Relaxed structures: Fm-3m Ag(111) on I-42d AgAlTe2(101)

12 cells of Ag(111) on 2 of AgAlTe2(101), with [2-31] along [11-1]; the film is strained by +1.3% and −1.8% in the plane and +0.3% along its normal. The learned potential PET-MAD placed the film on the substrate, for up to three pairs of terminations. DFT then relaxed up to 6 Å on each side of the interface, with the rest of the substrate held and the rest of the film rigid, and the same atoms of each slab alone.

The interface (Ag76Al16Te32), relaxed in r2SCAN+rVV10:
124
Lattice="-3.1689 6.7986 0 -9.5066 -6.7986 0 0 0 46.08" pbc="T T F"
Te -11.02 1.178 6.846
Te -4.682 1.178 6.846
Te -7.873 -1.415 7.804
Te -4.704 5.383 7.804
Al -6.754 -3.708 8.097
Al -3.585 3.091 8.097
Al -9.503 -6.289 8.722
Al -6.334 0.51 8.722
Te -7.792 2.64 9.452
Te -1.454 2.64 9.452
Ag -9.36 -1.937 10.1
Ag -3.022 -1.937 10.1
Te -11.242 -0.021 10.872
Te -4.904 -0.021 10.872
Ag -9.527 2.061 11.551
Ag -3.189 2.061 11.551
Te -7.922 -2.596 12.393
Te -4.753 4.203 12.393
Al -6.338 -0.587 12.981
Al -3.169 6.212 12.981
Te -7.794 1.482 13.682
Te -1.456 1.482 13.682
Al -9.507 -3.247 14.382
Al -6.338 3.551 14.382
Te -11.091 -1.238 14.97
Te -4.753 -1.238 14.97
Ag -9.507 0.89 15.784
Ag -3.169 0.89 15.784
Te -8.051 -3.839 16.485
Te -4.882 2.959 16.485
Ag -6.338 -1.77 17.186
Ag -3.169 5.028 17.186
Te -7.922 0.359 18.001
Te -1.584 0.359 18.001
Al -9.507 -4.431 18.588
Al -6.338 2.368 18.588
Te -10.963 -2.362 19.289
Te -4.625 -2.362 19.289
Al -9.507 -0.293 19.99
Al -3.169 -0.293 19.99
Te -7.922 -5.083 20.577
Te -4.753 1.716 20.577
Ag -6.338 -2.954 21.391
Ag -3.169 3.845 21.391
Te -8.051 -0.885 22.092
Te -1.713 -0.885 22.092
Ag -9.507 -5.615 22.793
Ag -6.338 1.184 22.793
Te -1.55 3.322 23.545
Te -7.943 3.308 23.576
Al -3.212 -1.455 24.147
Al -9.454 -1.499 24.234
Te -4.707 0.548 24.946
Te -11.022 0.495 25.013
Al -3.26 2.682 25.432
Al -6.329 -4.226 25.586
Te -4.671 4.814 26.051
Te -7.84 -2.142 26.227
Ag -9.441 -6.731 27.429
Ag -5.715 -0.396 27.425
Te -7.792 1.793 27.411
Te -1.736 2.305 27.488
Ag -3.78 -2.362 27.564
Ag -10.368 -1.629 27.59
Ag -6.018 -2.399 29.629
Ag -3.923 2.096 29.722
Ag -4.244 4.934 29.671
Ag -8.429 -4.14 29.81
Ag -8.646 -1.326 29.823
Ag -3.719 -0.701 29.763
Ag -11.095 -2.973 29.914
Ag -11.308 -0.181 29.854
Ag -1.266 0.895 29.901
Ag -9.024 1.52 29.852
Ag -6.313 0.399 29.953
Ag -6.532 3.203 29.953
Ag -6.786 -3.904 32.138
Ag -9.16 -5.615 32.205
Ag -9.444 -2.794 32.191
Ag -4.438 -2.215 32.19
Ag -7.064 -1.109 32.202
Ag -2.058 -0.552 32.168
Ag -9.691 0.043 32.203
Ag -4.652 0.632 32.194
Ag -7.334 1.737 32.223
Ag -2.297 2.296 32.185
Ag -4.91 3.437 32.164
Ag -2.597 5.144 32.203
Ag -10.182 -4.271 34.551
Ag -7.806 -2.572 34.551
Ag -10.447 -1.439 34.551
Ag -5.429 -0.872 34.551
Ag -8.07 0.261 34.551
Ag -3.052 0.828 34.551
Ag -10.71 1.394 34.551
Ag -5.693 1.961 34.551
Ag -8.334 3.094 34.551
Ag -3.316 3.66 34.551
Ag -5.957 4.794 34.551
Ag -3.581 6.493 34.551
Ag -8.537 -4.063 36.899
Ag -11.178 -2.93 36.899
Ag -6.161 -2.364 36.899
Ag -8.801 -1.231 36.899
Ag -3.784 -0.664 36.899
Ag -11.442 -0.097 36.899
Ag -6.425 0.469 36.899
Ag -1.407 1.036 36.899
Ag -9.065 1.602 36.899
Ag -4.048 2.169 36.899
Ag -6.689 3.302 36.899
Ag -4.312 5.002 36.899
Ag -9.268 -5.557 39.269
Ag -6.891 -3.858 39.269
Ag -9.532 -2.725 39.269
Ag -4.514 -2.158 39.269
Ag -7.155 -1.025 39.269
Ag -2.138 -0.458 39.269
Ag -9.796 0.108 39.269
Ag -4.779 0.675 39.269
Ag -7.419 1.808 39.269
Ag -2.402 2.374 39.269
Ag -5.043 3.507 39.269
Ag -2.666 5.207 39.269

The strained slab of Fm-3m Ag(111) alone (Ag60), relaxed in r2SCAN+rVV10:
60
Lattice="-3.1689 6.7986 0 -9.5066 -6.7986 0 0 0 23.04" pbc="T T F"
Ag -8.445 -4.145 6.803
Ag -11.086 -3.014 6.803
Ag -6.068 -2.448 6.804
Ag -8.709 -1.313 6.803
Ag -3.691 -0.747 6.802
Ag -11.349 -0.181 6.804
Ag -6.332 0.386 6.803
Ag -1.314 0.952 6.803
Ag -8.973 1.519 6.803
Ag -3.955 2.085 6.803
Ag -6.596 3.219 6.803
Ag -4.219 4.918 6.803
Ag -9.174 -5.639 9.17
Ag -6.798 -3.94 9.17
Ag -9.439 -2.807 9.171
Ag -4.421 -2.24 9.171
Ag -7.062 -1.107 9.17
Ag -2.045 -0.54 9.17
Ag -9.703 0.026 9.17
Ag -4.686 0.592 9.17
Ag -7.326 1.725 9.171
Ag -2.309 2.292 9.171
Ag -4.949 3.425 9.17
Ag -2.573 5.124 9.172
Ag -10.177 -4.291 11.52
Ag -7.8 -2.591 11.52
Ag -10.441 -1.458 11.52
Ag -5.423 -0.891 11.52
Ag -8.064 0.242 11.52
Ag -3.047 0.808 11.52
Ag -10.705 1.375 11.52
Ag -5.687 1.941 11.52
Ag -8.328 3.074 11.52
Ag -3.311 3.641 11.52
Ag -5.951 4.774 11.52
Ag -3.575 6.474 11.52
Ag -8.531 -4.083 13.868
Ag -11.172 -2.95 13.868
Ag -6.155 -2.383 13.868
Ag -8.796 -1.25 13.868
Ag -3.778 -0.683 13.868
Ag -11.436 -0.117 13.868
Ag -6.419 0.45 13.868
Ag -1.401 1.016 13.868
Ag -9.06 1.583 13.868
Ag -4.042 2.149 13.868
Ag -6.683 3.282 13.868
Ag -4.306 4.982 13.868
Ag -9.262 -5.577 16.238
Ag -6.885 -3.877 16.238
Ag -9.526 -2.744 16.238
Ag -4.509 -2.178 16.238
Ag -7.149 -1.044 16.238
Ag -2.132 -0.478 16.238
Ag -9.79 0.089 16.238
Ag -4.773 0.655 16.238
Ag -7.413 1.788 16.238
Ag -2.396 2.355 16.238
Ag -5.037 3.488 16.238
Ag -2.66 5.188 16.238

The interface (Ag76Al16Te32), relaxed in r2SCAN+rVV10:
124
Lattice="-3.1689 6.7986 0 -9.5066 -6.7986 0 0 0 46.08" pbc="T T F"
Te -5.392 -2.876 6.784
Te -2.223 3.923 6.784
Ag -9.743 -4.374 7.602
Ag -6.574 2.425 7.602
Ag -9.886 -1.518 8.254
Ag -3.548 -1.518 8.254
Te -10.927 1.103 8.714
Te -4.589 1.103 8.714
Al -6.248 -3.535 9.131
Al -3.079 3.264 9.131
Te -7.747 -1.505 9.954
Te -4.579 5.293 9.954
Al -9.491 -6.187 10.633
Al -6.322 0.611 10.633
Te -7.912 2.606 11.204
Te -1.575 2.606 11.204
Ag -9.507 -2.064 12.036
Ag -3.169 -2.064 12.036
Te -11.22 0.005 12.737
Te -4.882 0.005 12.737
Ag -9.507 2.074 13.437
Ag -3.169 2.074 13.437
Te -7.922 -2.596 14.252
Te -4.753 4.203 14.252
Al -6.338 -0.587 14.839
Al -3.169 6.212 14.839
Te -7.794 1.482 15.54
Te -1.456 1.482 15.54
Al -9.507 -3.247 16.241
Al -6.338 3.551 16.241
Te -11.091 -1.238 16.828
Te -4.753 -1.238 16.828
Ag -9.507 0.89 17.643
Ag -3.169 0.89 17.643
Te -8.051 -3.839 18.344
Te -4.882 2.959 18.344
Ag -6.338 -1.77 19.045
Ag -3.169 5.028 19.045
Te -7.922 0.359 19.859
Te -1.584 0.359 19.859
Al -9.507 -4.431 20.447
Al -6.338 2.368 20.447
Te -10.963 -2.362 21.147
Te -4.625 -2.362 21.147
Al -9.507 -0.293 21.848
Al -3.169 -0.293 21.848
Te -7.922 -5.083 22.435
Te -4.753 1.716 22.435
Ag -6.345 -2.947 23.275
Ag -3.15 3.837 23.303
Te -1.695 -0.832 23.909
Te -8.087 -0.883 23.952
Ag -6.28 1.116 24.657
Ag -9.339 -5.675 24.768
Te -7.82 3.287 25.416
Te -1.559 3.18 25.49
Al -9.594 -1.533 26.016
Al -3.261 -1.365 25.952
Te -4.704 0.617 26.895
Te -10.831 0.586 26.972
Te -4.369 5.084 27.516
Te -7.591 -2.122 27.626
Al -9 2.481 27.645
Al -3.083 2.657 27.63
Ag -7.164 2.186 29.725
Ag -8.939 -5.22 29.848
Ag -9.452 0.481 29.816
Ag -4.448 1.019 29.818
Ag -9.242 -2.402 29.893
Ag -4.179 -1.799 29.86
Ag -11.799 -1.248 29.868
Ag -6.792 -0.601 29.886
Ag -1.782 -0.104 29.869
Ag -2.047 2.693 29.927
Ag -4.771 3.792 29.949
Ag -6.523 -3.491 30.035
Ag -10.836 -2.582 32.241
Ag -8.453 -0.88 32.217
Ag -3.426 -0.317 32.216
Ag -11.084 0.244 32.206
Ag -6.088 0.845 32.186
Ag -1.047 1.361 32.239
Ag -6.365 3.645 32.237
Ag -3.954 5.343 32.245
Ag -8.204 -3.727 32.26
Ag -5.807 -1.983 32.272
Ag -8.726 1.926 32.272
Ag -3.72 2.503 32.256
Ag -7.178 -5.073 34.6
Ag -9.819 -3.94 34.6
Ag -4.801 -3.373 34.6
Ag -7.442 -2.24 34.6
Ag -2.425 -1.674 34.6
Ag -10.083 -1.107 34.6
Ag -5.065 -0.541 34.6
Ag -0.048 0.026 34.6
Ag -7.706 0.592 34.6
Ag -2.689 1.159 34.6
Ag -5.33 2.292 34.6
Ag -2.953 3.992 34.6
Ag -8.823 -5.281 36.948
Ag -6.447 -3.581 36.948
Ag -9.087 -2.448 36.948
Ag -4.07 -1.882 36.948
Ag -11.728 -1.315 36.948
Ag -6.711 -0.749 36.948
Ag -1.693 -0.182 36.948
Ag -9.351 0.384 36.948
Ag -4.334 0.951 36.948
Ag -6.975 2.084 36.948
Ag -1.957 2.651 36.948
Ag -4.598 3.784 36.948
Ag -8.093 -3.787 39.318
Ag -10.733 -2.654 39.318
Ag -5.716 -2.087 39.318
Ag -8.357 -0.954 39.318
Ag -3.339 -0.388 39.318
Ag -10.997 0.179 39.318
Ag -5.98 0.745 39.318
Ag -0.963 1.312 39.318
Ag -8.621 1.879 39.318
Ag -3.603 2.445 39.318
Ag -6.244 3.578 39.318
Ag -3.867 5.278 39.318
